Relaxed structures from a DFT study of these cases:
- an O vacancy with 2 N in place of 2 O beside it near the interface of amorphous HfO2 on amorphous In2O3
- an O vacancy near the interface of amorphous HfO2 on amorphous In2O3

They can include metastable forms and reference structures, such as a clean host or a free molecule. Learned potentials proposed many of the starting structures, and made any amorphous part.

A periodic cell (Hf40In52N2O155, charge +3, net moment 1 μB), relaxed in r2SCAN:
249
Lattice="11 0 0 0 11 0 0 0 26.2338" pbc="T T T"
Hf 7.694 8.112 0.247
Hf 5.683 5.411 0.349
O 9.519 7.158 0.299
O 5.765 9.414 0.307
O 10.944 4.577 0.434
In 1.821 5.642 0.543
O 3.95 6.346 0.481
O 1.002 0.853 0.565
In 9.777 0.219 0.692
O 7.675 0.89 0.768
O 2.677 3.657 0.985
O 2.713 9.738 1.085
In 4.096 8.233 1.293
In 5.671 0.313 1.421
In 0.709 2.895 1.399
O 3.744 1.279 1.601
O 6.595 7.03 1.582
O 8.647 9.384 1.636
O 9.852 1.996 1.934
In 10.789 8.315 1.855
O 1.649 7.274 1.998
In 7.868 2.875 2.069
O 5.597 4.553 2.134
In 2.078 0.183 2.459
O 6.069 1.983 2.669
In 4.178 3.062 2.701
O 0.99 4.786 2.889
O 0.198 10.165 3.031
O 8.181 4.705 3.169
O 1.312 1.98 3.299
O 4.324 7.481 3.317
In 7.503 9.301 3.319
O 5.604 10.21 3.291
In 6.311 6.057 3.45
In 10.122 5.364 3.56
In 2.38 6.439 3.742
O 10.102 7.471 3.689
In 10.249 1.509 3.986
O 8.222 2.04 4.118
O 3.499 4.549 4.14
O 7.168 7.658 4.422
O 2.663 10.603 4.513
In 6.32 0.993 4.614
In 1.593 3.622 4.632
O 4.303 2.049 4.662
In 4.243 9.088 4.764
O 10.427 3.499 4.871
O 7.929 10.497 4.939
In 0.781 9.59 4.993
O 2.261 8.066 5.182
In 8.138 3.782 5.312
O 6.32 5.136 5.392
O 1.326 5.618 5.544
In 8.942 7.6 5.547
O 10.753 0.504 5.719
O 9.209 5.58 5.656
In 4.762 3.764 5.819
O 5.096 10.758 6.144
In 3.2 0.907 6.153
O 6.664 2.527 6.207
O 10.376 8.899 6.447
O 1.851 2.634 6.465
O 4.604 7.985 6.575
In 9.031 10.577 6.663
In 10.791 4.89 6.846
In 2.625 6.783 6.914
In 5.983 6.422 7.129
O 7.587 7.972 7.113
O 4.139 5.259 7.23
O 4.224 2.373 7.476
In 0.351 1.663 7.583
O 9.829 3.184 7.671
O 1.914 10.985 7.689
In 5.723 9.467 7.779
In 6.066 1.51 7.916
O 7.433 10.873 8.028
O 1.502 5.066 8.155
O 10.158 0.152 8.415
O 9.863 6.059 8.434
In 2.936 3.665 8.474
O 1.624 7.752 8.453
O 7.236 5.241 8.573
In 0.493 9.454 8.586
In 8.243 7.287 8.989
O 5.917 7.79 9.009
O 4.739 0.033 9.059
O 1.534 2.227 9.436
In 9.005 4.01 9.425
In 0.62 6.253 9.586
O 9.663 8.838 9.591
In 2.741 0.454 9.685
O 6.619 2.393 9.703
In 8.686 10.978 9.948
O 4.081 4.149 10.105
In 6.099 4.434 10.125
O 1.485 10.008 10.484
O 9.432 2.003 10.631
O 10.609 4.673 10.594
O 6.835 10.177 10.797
In 5.624 0.904 10.904
In 5.756 8.084 11.019
O 7.917 7.357 11.092
In 0.447 2.814 11.206
O 7.885 4.397 11.351
O 0.578 7.221 11.435
O 3.657 7.481 11.39
O 3.66 1.21 11.49
O 5.705 5.937 11.582
In 3.666 5.388 11.742
In 9.724 8.28 11.674
O 1.833 4.493 11.913
O 9.227 10.309 11.946
In 2.101 8.665 11.955
In 8.38 2.697 12.437
O 6.795 1.336 12.549
In 0.077 5.489 12.71
O 0.975 1.452 12.849
In 7.534 6.028 12.758
O 6.127 8.783 12.96
O 10.297 3.595 13.053
In 7.384 10.426 13.13
In 3.055 2.281 13.18
O 9.484 6.915 13.329
O 4.311 4.003 13.363
In 10.497 10.904 13.424
O 0.473 9.063 13.454
O 3.392 9.046 13.671
O 9.253 1.507 14.049
O 7.252 3.567 14.295
O 1.709 3.56 14.365
Hf 5.072 8.008 14.439
N 6.295 6.251 14.503
O 8.901 9.465 14.572
O 3.679 0.785 14.729
Hf 0.111 2.478 14.696
O 0.664 6.266 14.656
In 2.188 10.203 14.822
Hf 5.486 4.34 14.945
Hf 10.477 7.973 15.099
O 6.935 0.433 15.172
O 0.533 0.387 15.27
N 3.571 6.732 15.39
Hf 2.138 5.157 15.502
Hf 8.035 2.219 15.663
O 9.747 3.588 15.736
O 6.418 8.643 15.744
O 1.368 8.564 15.886
O 3.63 3.807 16.075
Hf 5.049 0.883 16.22
O 9.11 6.501 16.163
O 3.801 7.685 16.334
O 5.98 2.635 16.369
Hf 8.072 10.053 16.437
Hf 7.136 6.859 16.505
O 9.189 0.805 16.624
O 0.907 2.352 16.701
O 5.752 5.332 16.826
O 10.011 9.248 16.832
Hf 9.409 4.748 17.319
O 1.566 4.994 17.327
O 6.097 10.646 17.417
Hf 0.11 0.674 17.482
O 8.088 3.235 17.546
O 3.601 1.058 17.599
Hf 2.594 3.039 17.734
Hf 2.107 8.273 17.72
O 7.794 8.371 17.781
O 1.434 10.19 18.043
Hf 6.308 3.974 18.14
O 0.388 7.326 18.167
O 7.693 5.632 18.299
O 4.461 3.296 18.634
Hf 9.775 8.618 18.814
O 8.41 10.408 18.772
O 10.553 4.392 18.854
O 1.525 1.612 19.021
O 10.097 1.494 19.085
Hf 6.502 9.7 19.123
O 2.88 6.614 19.169
O 3.349 9.104 19.161
O 5.825 7.845 19.377
Hf 2.952 0.128 19.452
Hf 1.061 5.758 19.46
O 2.159 3.925 19.626
O 4.998 10.819 19.934
O 9.026 7.203 19.961
O 6.126 4.463 20.148
Hf 0.222 2.86 20.184
Hf 7.132 6.406 20.275
O 10.411 9.853 20.262
Hf 8.913 0.565 20.46
Hf 3.974 7.626 20.467
O 7.195 1.795 20.623
Hf 4.119 3.564 20.6
O 0.499 7.36 20.701
O 3.604 1.655 20.885
O 7.191 10.209 21.062
O 0.259 4.841 21.221
O 1.898 10.69 21.219
O 8.435 5.101 21.299
O 9.569 2.439 21.378
O 5.409 6.641 21.466
Hf 5.664 0.741 21.633
Hf 0.791 9.066 21.747
Hf 7.454 3.476 21.88
O 3.2 4.742 21.928
Hf 9.877 6.488 21.902
O 1.078 2.419 22.008
O 7.756 7.542 22.034
O 2.762 8.043 21.992
O 5.374 2.807 22.197
O 9.314 0.084 22.406
O 9.975 8.479 22.658
O 4.24 10.867 22.745
Hf 2.473 1.025 22.831
Hf 8.036 9.522 22.913
Hf 1.319 4.387 23.045
O 6.418 4.8 23.17
O 0.669 6.415 23.196
Hf 10.211 1.738 23.338
Hf 6.391 6.821 23.393
O 6.774 0.325 23.524
O 8.209 2.8 23.576
Hf 4.412 4.4 23.638
O 6.125 8.848 23.631
O 2.965 2.82 23.782
O 1.131 9.006 23.814
O 0.801 0.555 23.852
O 9.254 6.231 23.928
O 4.488 6.448 23.912
O 10.769 3.606 24.037
Hf 2.57 7.291 23.993
O 2.496 5.195 24.514
Hf 4.988 10.268 24.577
Hf 10.447 7.844 24.72
O 8.555 8.976 24.806
O 3.125 0.443 24.857
O 3.471 8.894 24.945
O 9.322 1.104 25.064
Hf 7.392 1.762 25.142
In 9.381 4.691 25.333
O 6.884 6.554 25.363
O 4.993 3.837 25.489
Hf 1.714 10.14 25.527
O 5.459 1.083 25.602
O 1.248 7.314 25.606
In 3.533 2.239 25.881
O 7.757 3.642 26.229
O 10.85 9.493 26.229

A periodic cell (Hf40In52N2O155, charge +3, net moment 1 μB), relaxed in r2SCAN:
249
Lattice="11 0 0 0 11 0 0 0 26.2338" pbc="T T T"
O 10.882 9.45 0.025
Hf 7.722 8.104 0.234
Hf 5.568 5.459 0.346
O 9.529 7.141 0.327
O 5.844 9.456 0.266
O 10.974 4.518 0.447
In 1.836 5.592 0.524
In 9.796 0.171 0.649
O 1.066 0.767 0.561
O 3.873 6.417 0.572
O 7.726 0.839 0.74
O 2.704 3.617 0.986
O 2.713 9.555 1.193
In 0.745 2.782 1.273
In 5.746 0.325 1.4
In 4.364 8.28 1.412
O 3.788 1.224 1.592
O 6.458 7.184 1.645
O 8.637 9.34 1.687
O 9.887 1.942 1.878
In 10.658 8.353 1.92
In 7.928 2.883 2.045
O 5.583 4.58 2.119
O 1.476 7.19 2.089
In 2.124 0.145 2.465
O 6.115 1.999 2.642
In 4.19 3.037 2.693
O 8.263 4.789 2.92
O 1.077 5.06 2.856
O 0.191 10.203 3.052
O 1.38 2.036 3.219
O 5.593 10.159 3.237
In 6.511 5.939 3.446
O 4.258 7.529 3.411
In 7.463 9.201 3.366
In 10.122 5.389 3.565
O 10.08 7.506 3.782
In 10.292 1.485 3.908
In 2.453 6.475 3.868
O 8.262 2.09 4.115
O 3.511 4.511 4.154
O 7.198 7.568 4.498
O 2.638 10.602 4.513
In 6.333 0.986 4.58
O 4.336 2.009 4.646
In 1.605 3.643 4.631
O 10.494 3.507 4.663
In 4.213 9.1 4.847
O 7.885 10.499 4.918
In 0.752 9.601 5.028
O 2.223 8.09 5.29
O 6.414 5.021 5.408
In 8.28 3.617 5.558
O 9.23 5.501 5.621
O 1.34 5.6 5.586
O 10.7 0.516 5.681
In 8.966 7.531 5.692
In 4.797 3.728 5.812
In 3.181 0.891 6.15
O 6.676 2.407 6.236
O 5.069 10.707 6.167
O 1.814 2.605 6.439
O 10.341 8.941 6.482
O 4.587 7.938 6.626
In 8.969 10.595 6.653
In 10.782 4.964 6.946
In 2.622 6.781 7.026
In 5.993 6.372 7.115
O 4.159 5.22 7.222
O 7.543 7.918 7.179
O 4.197 2.352 7.449
O 9.64 3.158 7.412
In 0.314 1.613 7.527
O 1.863 10.937 7.638
In 5.988 1.401 7.903
In 5.69 9.378 7.856
O 7.38 10.794 8.057
O 1.523 5.056 8.167
O 10.003 6.452 8.227
O 10.095 0.148 8.395
In 2.912 3.617 8.471
O 7.267 5.184 8.582
O 1.641 7.731 8.581
In 0.371 9.349 8.589
O 4.68 0.004 9.048
In 8.226 7.205 9.072
O 5.881 7.703 9.093
In 8.692 3.557 9.339
O 1.462 2.195 9.365
In 2.646 0.395 9.649
O 6.635 2.431 9.61
In 0.576 6.132 9.659
O 9.543 8.871 9.677
In 8.611 10.851 9.972
O 4.039 4.135 10.108
O 10.369 4.447 10.123
In 6.029 4.506 10.145
O 1.337 10.016 10.467
O 9.298 1.868 10.629
O 6.698 10.128 10.833
In 5.566 0.903 10.892
In 0.32 2.861 11.095
In 5.647 8.1 11.116
O 7.826 7.343 11.167
O 3.513 7.471 11.289
O 3.588 1.231 11.386
O 7.749 4.344 11.384
O 0.389 7.158 11.438
O 1.599 4.696 11.574
O 5.603 5.962 11.645
In 3.546 5.413 11.708
In 9.608 8.277 11.791
In 1.941 8.63 11.903
O 9.067 10.323 12.027
In 8.29 2.666 12.456
O 6.683 1.329 12.56
O 0.921 1.544 12.759
In 0.047 5.517 12.849
In 7.448 5.964 12.799
O 10.222 3.633 12.927
In 2.987 2.29 13.092
O 5.913 8.817 13.098
O 4.231 3.975 13.221
In 7.256 10.4 13.191
O 0.213 8.986 13.301
O 9.349 6.812 13.405
In 10.479 10.935 13.379
O 3.198 9.097 13.538
O 9.239 1.543 14.037
O 1.613 3.789 14.24
O 7.237 3.583 14.286
N 5.809 6.209 14.312
Hf 0.11 2.564 14.624
O 8.866 9.422 14.64
O 3.705 1.062 14.655
O 0.653 6.337 14.697
Hf 4.757 8.24 14.67
In 2.325 10.419 14.849
Hf 5.356 4.16 14.878
Hf 10.452 8.039 15.099
O 6.931 0.363 15.179
O 0.538 0.466 15.162
Hf 2.167 5.304 15.587
Hf 7.983 2.191 15.661
O 9.729 3.595 15.709
O 1.301 8.724 15.694
O 6.437 8.518 15.785
N 3.339 7.037 15.884
O 3.593 3.885 15.998
O 3.984 9.725 16.092
Hf 4.992 0.608 16.244
O 9.139 6.481 16.212
O 5.943 2.555 16.348
Hf 8.136 10.056 16.498
O 9.2 0.806 16.608
O 0.95 2.382 16.622
O 5.902 5.303 16.613
Hf 7.225 6.902 16.624
O 10.073 9.243 16.89
Hf 9.418 4.701 17.331
Hf 0.146 0.718 17.433
O 1.609 4.968 17.397
Hf 2.348 8.429 17.36
O 8.091 3.194 17.546
O 6.311 10.685 17.518
O 3.707 1.149 17.676
Hf 2.608 3.019 17.732
O 7.879 8.336 17.847
O 1.581 10.323 17.836
Hf 6.304 3.97 18.048
O 0.728 7.434 18.127
O 7.687 5.604 18.315
O 4.437 3.477 18.564
O 8.557 10.334 18.825
O 10.592 4.424 18.854
Hf 10.011 8.58 18.875
O 1.532 1.593 18.98
O 10.121 1.522 19.056
O 3.236 8.986 19.155
Hf 6.625 9.63 19.165
O 5.867 7.778 19.345
Hf 2.972 0.072 19.401
Hf 1.216 5.789 19.418
O 3.157 6.264 19.507
O 2.157 3.845 19.645
O 9.084 7.191 19.945
O 4.998 10.63 19.957
O 6.178 4.425 20.123
Hf 0.26 2.881 20.16
Hf 7.177 6.37 20.29
O 10.577 9.884 20.274
Hf 8.979 0.557 20.444
Hf 4.05 7.631 20.507
O 7.238 1.748 20.606
Hf 4.145 3.61 20.555
O 0.519 7.398 20.643
O 3.725 1.649 20.77
O 7.244 10.186 21.072
O 0.332 4.872 21.211
O 1.994 10.683 21.223
O 8.485 5.085 21.309
O 9.614 2.441 21.365
O 5.499 6.645 21.526
Hf 5.67 0.721 21.568
Hf 7.495 3.44 21.848
Hf 0.889 9.054 21.771
Hf 9.936 6.487 21.878
O 1.131 2.415 22
O 3.243 4.681 21.985
O 7.834 7.529 22.041
O 2.81 8.009 22.05
O 5.412 2.798 22.176
O 9.36 0.072 22.39
O 10.045 8.478 22.67
Hf 2.502 1.01 22.839
O 4.283 10.888 22.752
Hf 8.084 9.513 22.911
Hf 1.36 4.388 23.033
O 6.491 4.753 23.192
O 0.698 6.415 23.214
Hf 10.265 1.725 23.307
Hf 6.498 6.771 23.422
O 6.816 0.281 23.514
O 8.258 2.752 23.54
Hf 4.483 4.346 23.629
O 6.183 8.798 23.651
O 0.843 0.525 23.82
O 3.031 2.772 23.818
O 9.265 6.226 23.939
O 1.19 8.973 23.857
O 10.815 3.589 24.036
O 4.584 6.385 24.002
Hf 2.648 7.261 24.03
O 2.526 5.173 24.53
Hf 5.048 10.26 24.553
Hf 10.493 7.818 24.725
O 8.599 8.963 24.824
O 3.155 0.371 24.898
O 9.387 1.07 25.036
O 3.549 8.859 24.96
Hf 7.455 1.724 25.108
In 9.41 4.655 25.317
O 6.915 6.509 25.444
O 4.998 3.849 25.529
O 5.503 1.095 25.576
O 1.294 7.299 25.642
Hf 1.8 10.03 25.585
In 3.588 2.196 25.873
O 7.844 3.545 26.186

A periodic cell (Hf40In52N2O155, charge +4), relaxed in r2SCAN:
249
Lattice="11 0 0 0 11 0 0 0 26.2338" pbc="T T T"
Hf 7.726 8.13 0.227
Hf 5.651 5.435 0.327
O 9.535 7.159 0.284
O 5.821 9.45 0.271
O 10.985 4.561 0.407
In 1.831 5.659 0.512
O 3.939 6.392 0.48
O 1.042 0.825 0.573
In 9.817 0.222 0.663
O 7.709 0.892 0.755
O 2.705 3.666 0.977
O 2.771 9.672 1.103
In 4.261 8.25 1.342
In 5.7 0.324 1.399
In 0.743 2.889 1.406
O 3.758 1.264 1.584
O 6.536 7.126 1.611
O 8.661 9.363 1.655
O 9.886 1.984 1.926
In 10.747 8.298 1.871
In 7.896 2.836 2.044
O 1.544 7.201 2.029
O 5.579 4.559 2.101
In 2.107 0.132 2.456
O 6.075 1.983 2.673
In 4.179 3.041 2.693
O 0.958 4.709 2.913
O 0.199 10.139 3.05
O 8.169 4.654 3.172
O 1.33 1.92 3.303
In 7.472 9.192 3.307
O 5.587 10.15 3.254
In 6.31 5.995 3.449
O 4.293 7.427 3.353
In 10.107 5.334 3.581
In 2.358 6.383 3.737
O 10.026 7.448 3.723
In 10.267 1.437 3.962
O 8.23 1.945 4.101
O 3.487 4.483 4.15
O 7.098 7.593 4.477
O 2.655 10.516 4.514
In 6.311 0.916 4.581
In 1.581 3.557 4.637
O 4.291 1.962 4.668
In 4.22 9.01 4.801
O 10.407 3.426 4.888
O 7.868 10.39 4.95
In 0.753 9.51 5.001
O 2.232 7.994 5.219
In 8.116 3.678 5.298
O 6.293 5.02 5.387
O 1.292 5.551 5.551
In 8.879 7.524 5.599
O 10.711 0.426 5.72
O 9.167 5.502 5.662
In 4.734 3.653 5.839
In 3.16 0.834 6.135
O 6.637 2.405 6.217
O 5.079 10.683 6.195
O 1.831 2.548 6.457
O 10.329 8.826 6.484
O 4.569 7.874 6.627
In 8.988 10.524 6.65
In 10.752 4.783 6.822
In 2.574 6.687 6.932
In 5.944 6.285 7.116
O 4.088 5.147 7.23
O 7.513 7.817 7.179
In 0.316 1.56 7.558
O 4.18 2.291 7.567
O 9.788 3.074 7.648
O 1.855 10.872 7.633
In 5.978 1.259 7.841
In 5.71 9.282 7.819
O 7.418 10.697 8.059
O 1.422 4.967 8.17
O 10.116 0.029 8.443
O 9.739 5.951 8.443
In 2.891 3.615 8.535
O 1.547 7.64 8.476
O 7.15 5.078 8.576
In 0.392 9.322 8.561
In 8.111 7.153 9.11
O 4.704 10.8 9.068
O 5.928 7.654 9.156
O 1.483 2.136 9.387
In 8.95 3.951 9.356
In 2.692 0.317 9.586
O 6.53 2.139 9.646
In 0.505 6.16 9.582
O 9.577 8.641 9.726
In 5.971 4.096 9.971
In 8.643 10.856 9.971
O 4.036 4.48 10.099
O 1.407 9.894 10.417
O 9.351 1.933 10.57
O 10.508 4.594 10.602
O 6.811 10.074 10.835
In 5.545 0.746 10.938
In 0.346 2.722 11.114
In 5.757 8.213 11.144
O 3.581 1.194 11.291
O 7.608 4.259 11.277
O 7.689 7.155 11.314
O 3.795 7.354 11.373
O 0.61 7.03 11.485
O 1.879 4.186 11.838
In 9.667 8.171 11.812
In 2.064 8.54 11.834
In 3.598 5.365 11.975
O 9.149 10.255 11.997
In 8.328 2.567 12.364
O 6.742 1.253 12.554
O 0.922 1.488 12.823
In 0.218 5.346 12.826
In 2.967 2.358 12.932
In 7.743 5.645 12.865
O 10.174 3.583 12.992
O 4.572 3.692 12.969
O 5.827 8.93 13.105
In 7.331 10.355 13.243
O 9.443 6.728 13.379
O 0.194 8.899 13.367
O 3.118 9.268 13.412
In 10.502 10.867 13.428
O 5.74 6.009 13.862
O 9.254 1.503 14.021
N 4.23 6.162 14.123
O 7.359 3.842 14.181
O 1.551 3.905 14.356
O 3.682 1.226 14.585
Hf 0.145 2.555 14.648
Hf 4.571 8.277 14.583
O 8.812 9.37 14.646
O 0.677 6.356 14.657
Hf 5.301 4.179 14.796
In 2.381 10.546 14.837
Hf 10.46 7.957 15.103
O 0.541 0.398 15.22
O 6.995 0.415 15.163
Hf 2.352 5.473 15.485
Hf 8.022 2.271 15.582
O 9.739 3.603 15.689
O 6.26 8.279 15.69
O 1.583 8.573 15.751
O 4.123 9.889 15.845
O 3.613 3.881 15.948
N 2.737 7.59 15.853
O 9.103 6.501 16.146
Hf 5.002 0.693 16.153
O 5.983 2.647 16.173
O 5.896 5.359 16.532
Hf 8.189 10.174 16.485
O 9.223 0.906 16.595
O 0.948 2.372 16.615
Hf 7.214 6.957 16.699
O 10.154 9.325 16.823
Hf 9.412 4.732 17.278
O 1.698 5.046 17.284
O 6.311 10.699 17.427
Hf 0.157 0.728 17.47
O 8.066 3.239 17.487
O 3.683 1.167 17.59
Hf 2.596 3.123 17.648
Hf 2.22 8.358 17.742
O 7.924 8.447 17.792
Hf 6.289 4.034 17.983
O 1.506 10.276 17.987
O 0.475 7.385 18.08
O 7.694 5.626 18.311
O 4.453 3.458 18.524
O 10.617 4.436 18.768
O 8.54 10.443 18.784
Hf 9.928 8.658 18.856
O 1.566 1.686 18.959
O 10.144 1.56 19.062
O 2.95 6.69 19.135
Hf 6.606 9.727 19.129
O 3.418 9.178 19.188
O 5.896 7.842 19.279
Hf 3.026 0.211 19.402
Hf 1.123 5.807 19.375
O 2.198 3.98 19.587
O 9.038 7.266 19.927
O 5.086 10.858 19.893
O 6.15 4.482 20.069
Hf 0.28 2.92 20.155
Hf 7.163 6.411 20.288
O 10.508 9.934 20.281
Hf 8.986 0.613 20.459
Hf 4.169 3.624 20.527
Hf 4.035 7.686 20.454
O 7.263 1.816 20.62
O 0.506 7.456 20.6
O 3.682 1.707 20.811
O 7.26 10.233 21.053
O 0.31 4.909 21.153
O 1.969 10.741 21.191
O 8.496 5.126 21.26
O 9.636 2.484 21.366
O 5.465 6.714 21.453
Hf 5.711 0.787 21.6
Hf 0.864 9.117 21.741
Hf 7.51 3.501 21.85
O 3.265 4.775 21.887
Hf 9.922 6.54 21.865
O 1.151 2.475 21.964
O 7.815 7.554 22.034
O 2.8 8.065 21.965
O 5.424 2.85 22.154
O 9.351 0.13 22.409
O 10.025 8.525 22.643
O 4.287 10.921 22.721
Hf 2.51 1.06 22.809
Hf 8.082 9.559 22.9
Hf 1.365 4.435 22.993
O 6.47 4.841 23.119
O 0.721 6.468 23.131
Hf 10.259 1.779 23.327
Hf 6.45 6.85 23.404
O 6.816 0.352 23.509
O 8.244 2.832 23.556
Hf 4.464 4.415 23.589
O 6.169 8.876 23.609
O 0.84 0.596 23.813
O 3.027 2.842 23.758
O 1.181 9.039 23.809
O 9.305 6.262 23.909
O 4.544 6.462 23.906
O 10.815 3.659 23.987
Hf 2.621 7.316 23.976
O 2.533 5.222 24.47
Hf 5.028 10.304 24.547
Hf 10.486 7.875 24.7
O 8.586 8.999 24.804
O 3.151 0.451 24.853
O 3.527 8.917 24.91
O 9.37 1.143 25.054
Hf 7.434 1.784 25.121
In 9.418 4.71 25.312
O 6.913 6.555 25.384
O 5.02 3.871 25.461
Hf 1.78 10.119 25.549
O 5.493 1.12 25.587
O 1.286 7.334 25.577
In 3.565 2.257 25.859
O 7.808 3.636 26.214
O 10.884 9.489 26.228

A periodic cell (Hf40In52N2O155, charge +4), relaxed in r2SCAN:
249
Lattice="11 0 0 0 11 0 0 0 26.2338" pbc="T T T"
Hf 7.718 8.127 0.242
Hf 5.598 5.473 0.314
O 9.526 7.165 0.299
O 5.821 9.461 0.267
O 10.964 4.548 0.401
O 3.885 6.418 0.48
O 1.041 0.832 0.566
In 1.793 5.656 0.594
In 9.814 0.223 0.68
O 7.709 0.881 0.757
O 2.698 3.668 0.977
O 2.77 9.7 1.115
In 4.253 8.269 1.35
In 5.701 0.345 1.401
In 0.734 2.887 1.401
O 3.762 1.282 1.586
O 6.477 7.146 1.58
O 8.663 9.373 1.656
O 9.879 1.987 1.931
In 10.753 8.332 1.886
In 7.9 2.871 2.044
O 1.556 7.255 2.043
O 5.576 4.598 2.086
In 2.11 0.167 2.47
O 6.082 2.016 2.657
In 4.187 3.075 2.687
O 0.969 4.75 2.873
O 0.2 10.178 3.047
O 8.179 4.707 3.147
O 1.325 1.96 3.3
In 7.496 9.294 3.332
O 5.599 10.204 3.258
In 6.313 6.051 3.432
O 4.3 7.478 3.362
In 10.123 5.369 3.572
O 10.065 7.477 3.719
In 2.365 6.446 3.756
In 10.26 1.487 3.982
O 8.227 2.019 4.102
O 3.49 4.542 4.129
O 7.147 7.647 4.431
O 2.66 10.585 4.523
In 6.31 0.99 4.605
In 1.593 3.607 4.622
O 4.303 2.037 4.656
In 4.228 9.08 4.799
O 10.42 3.483 4.881
In 0.765 9.581 5.01
O 7.893 10.48 4.972
O 2.239 8.059 5.223
In 8.114 3.763 5.286
O 6.304 5.116 5.373
O 1.292 5.603 5.521
In 8.918 7.586 5.566
O 10.728 0.481 5.729
O 9.178 5.562 5.652
In 4.743 3.749 5.819
In 3.192 0.899 6.155
O 6.652 2.506 6.208
O 5.087 10.749 6.156
O 1.834 2.602 6.45
O 10.355 8.884 6.48
O 4.587 7.981 6.614
In 9.004 10.573 6.69
In 10.756 4.825 6.818
In 2.589 6.744 6.922
In 5.959 6.416 7.102
O 7.547 7.971 7.13
O 4.12 5.247 7.206
O 4.205 2.369 7.501
In 0.335 1.632 7.575
O 9.784 3.139 7.682
O 1.917 10.944 7.688
In 5.695 9.467 7.805
In 6.057 1.508 7.933
O 1.459 5.017 8.119
O 7.43 10.869 8.1
O 10.159 0.117 8.435
O 9.821 6.018 8.406
In 2.905 3.643 8.505
O 1.628 7.696 8.506
O 7.195 5.284 8.576
In 0.487 9.409 8.565
In 8.249 7.279 8.974
O 4.755 0.017 9.098
O 5.884 7.846 9.098
O 1.493 2.186 9.406
In 8.939 3.969 9.426
In 0.555 6.185 9.555
O 9.671 8.804 9.642
In 2.734 0.422 9.686
O 6.524 2.479 9.7
O 3.985 4.472 10.05
In 8.718 10.935 9.998
In 6.007 4.539 10.107
O 1.474 9.941 10.454
O 9.372 1.973 10.641
O 10.576 4.616 10.59
In 5.601 0.963 10.934
O 6.829 10.194 10.911
O 7.964 7.343 11.101
In 6.008 8.229 11.098
In 0.385 2.742 11.166
O 3.638 1.431 11.339
O 7.771 4.357 11.33
O 0.567 7.084 11.437
O 5.609 6.158 11.568
In 9.743 8.253 11.743
O 1.89 4.219 11.899
In 3.637 5.405 11.884
In 1.864 8.657 12.039
O 9.213 10.304 12.017
In 8.354 2.669 12.475
O 6.776 1.315 12.575
In 7.522 5.96 12.686
In 0.176 5.395 12.782
O 3.191 7.185 12.836
O 0.981 1.483 12.898
In 3.002 2.524 13.031
O 10.255 3.574 13.037
O 5.958 8.765 13.162
O 3.14 9.758 13.215
In 7.34 10.402 13.206
O 4.439 4.07 13.324
O 9.418 6.756 13.319
O 0.183 8.9 13.426
In 10.567 10.883 13.468
O 9.32 1.47 14.086
Hf 4.285 8.34 14.229
O 7.327 3.475 14.292
O 1.592 3.871 14.407
N 6.62 5.995 14.608
O 8.707 9.291 14.614
O 3.781 1.407 14.674
Hf 0.162 2.546 14.686
O 0.591 6.324 14.732
O 5.323 6.624 14.923
In 2.517 10.738 14.91
Hf 5.501 4.196 15.003
Hf 10.208 7.8 15.047
O 7.041 0.347 15.179
O 0.598 0.333 15.312
Hf 2.223 5.431 15.578
O 4.436 9.869 15.586
Hf 8.069 2.182 15.683
O 1.896 8.612 15.715
O 9.766 3.562 15.751
N 2.952 7.503 15.872
O 3.619 3.996 16.056
Hf 5.091 0.695 16.187
O 9.011 6.406 16.19
O 6.014 2.593 16.325
Hf 8.219 10.098 16.489
O 1.021 2.363 16.647
Hf 7.008 6.685 16.564
O 9.338 0.789 16.658
O 9.945 8.933 16.827
O 5.7 5.167 16.931
O 6.96 8.572 17.081
Hf 9.424 4.711 17.33
O 1.604 4.97 17.343
Hf 0.225 0.73 17.504
O 3.535 0.933 17.507
O 6.445 0.063 17.58
O 8.151 3.165 17.577
Hf 2.663 3.078 17.654
Hf 2.268 8.27 17.722
O 0.572 7.258 18.058
O 1.225 10.047 18.132
Hf 6.353 3.819 18.178
O 7.691 5.587 18.292
O 4.51 3.118 18.623
O 8.562 10.065 18.739
O 10.611 4.386 18.843
O 1.575 1.619 19.007
Hf 10.183 8.627 18.951
Hf 6.537 9.719 19.046
O 10.134 1.471 19.079
O 3.451 9.144 19.12
O 2.991 6.637 19.184
Hf 1.163 5.739 19.396
O 5.913 7.84 19.366
Hf 3.019 0.157 19.46
O 2.245 3.927 19.581
O 8.984 7.326 19.783
O 5.056 10.812 19.929
O 6.13 4.446 20.148
Hf 0.261 2.863 20.168
Hf 7.17 6.413 20.266
O 10.498 9.96 20.422
Hf 8.97 0.513 20.453
O 0.451 7.491 20.55
Hf 4.06 7.669 20.485
O 7.246 1.796 20.591
Hf 4.163 3.544 20.575
O 3.65 1.636 20.884
O 7.26 10.203 20.997
O 0.335 4.891 21.171
O 8.514 5.109 21.234
O 1.991 10.669 21.221
O 9.622 2.423 21.353
O 5.462 6.665 21.478
Hf 5.726 0.741 21.626
Hf 7.514 3.476 21.842
Hf 0.877 9.087 21.814
O 3.26 4.734 21.903
Hf 9.919 6.52 21.887
O 1.145 2.445 21.975
O 7.837 7.517 22.01
O 2.794 8.017 21.986
O 5.426 2.795 22.184
O 9.283 0.125 22.421
O 10.019 8.501 22.675
O 4.286 10.876 22.734
Hf 2.524 1.033 22.826
Hf 8.063 9.527 22.894
Hf 1.368 4.409 23.002
O 6.481 4.802 23.126
O 0.716 6.463 23.115
Hf 10.254 1.746 23.322
Hf 6.471 6.809 23.405
O 6.806 0.304 23.499
O 8.244 2.796 23.545
Hf 4.465 4.393 23.605
O 6.155 8.836 23.585
O 0.83 0.54 23.789
O 3.02 2.819 23.772
O 9.297 6.234 23.902
O 1.187 9.001 23.855
O 10.805 3.629 23.98
O 4.569 6.431 23.955
Hf 2.625 7.281 24.022
O 2.534 5.201 24.464
Hf 5.03 10.273 24.559
Hf 10.474 7.859 24.729
O 8.56 8.976 24.798
O 3.152 0.438 24.856
O 3.524 8.895 24.941
O 9.376 1.117 25.055
Hf 7.439 1.766 25.128
In 9.41 4.673 25.298
O 6.927 6.538 25.388
O 5.013 3.863 25.476
O 5.495 1.109 25.572
O 1.257 7.272 25.589
Hf 1.778 10.125 25.57
In 3.563 2.251 25.868
O 7.825 3.595 26.198
O 10.88 9.487 26.228
